Relaxed structures from a DFT study of gaseous Co(OAc)2; name: bis(acetato)cobalt

They can include metastable forms and fragments. An ion may have rearranged or come apart. Learned potentials proposed many of the starting structures.

The neutral form of Co(OAc)2 (4 C, 1 Co, 6 H and 4 O atoms, quartet), relaxed in ωB97X-D3(BJ):
15
pbc="F F F"
Co 0.022 0.031 0.023
O 1.746 0.537 -0.908
C 1.072 0.735 -1.971
C 1.745 1.147 -3.248
O -0.186 0.544 -1.924
H 2.666 1.705 -3.033
H 1.058 1.736 -3.869
H 2.013 0.232 -3.8
O -0.588 -1.534 1.153
C -1.043 -0.699 2.001
C -1.754 -1.16 3.238
O -0.901 0.543 1.749
H -1.628 -0.429 4.047
H -1.394 -2.153 3.539
H -2.828 -1.235 3.004

The cation of Co(OAc)2 (4 C, 1 Co, 6 H and 4 O atoms, charge +1, triplet), relaxed in ωB97X-D3(BJ):
15
pbc="F F F"
Co 0.002 0.002 0.001
O -0.428 1.642 0.773
C -1.627 1.539 0.312
C -2.698 2.528 0.538
O -1.774 0.442 -0.349
H -2.265 3.525 0.697
H -3.403 2.52 -0.304
H -3.241 2.23 1.451
O 1.779 -0.438 0.348
C 1.631 -1.536 -0.31
C 2.699 -2.527 -0.537
O 0.43 -1.64 -0.768
H 2.269 -3.537 -0.586
H 3.163 -2.302 -1.512
H 3.464 -2.448 0.247

The anion of Co(OAc)2 (4 C, 1 Co, 6 H and 4 O atoms, charge -1, triplet), relaxed in ωB97X-D3(BJ):
15
pbc="F F F"
Co -0.005 -0.002 0.001
O -0.702 1.878 -2.105
C -1.206 2.219 -1.03
C -2.067 3.479 -0.945
O -1.082 1.592 0.091
H -3.083 3.207 -0.618
H -1.652 4.159 -0.184
H -2.114 3.989 -1.917
O 1.071 -1.595 -0.089
C 1.205 -2.22 1.032
C 2.069 -3.478 0.942
O 0.709 -1.879 2.111
H 1.653 -4.158 0.182
H 3.083 -3.202 0.614
H 2.12 -3.989 1.914
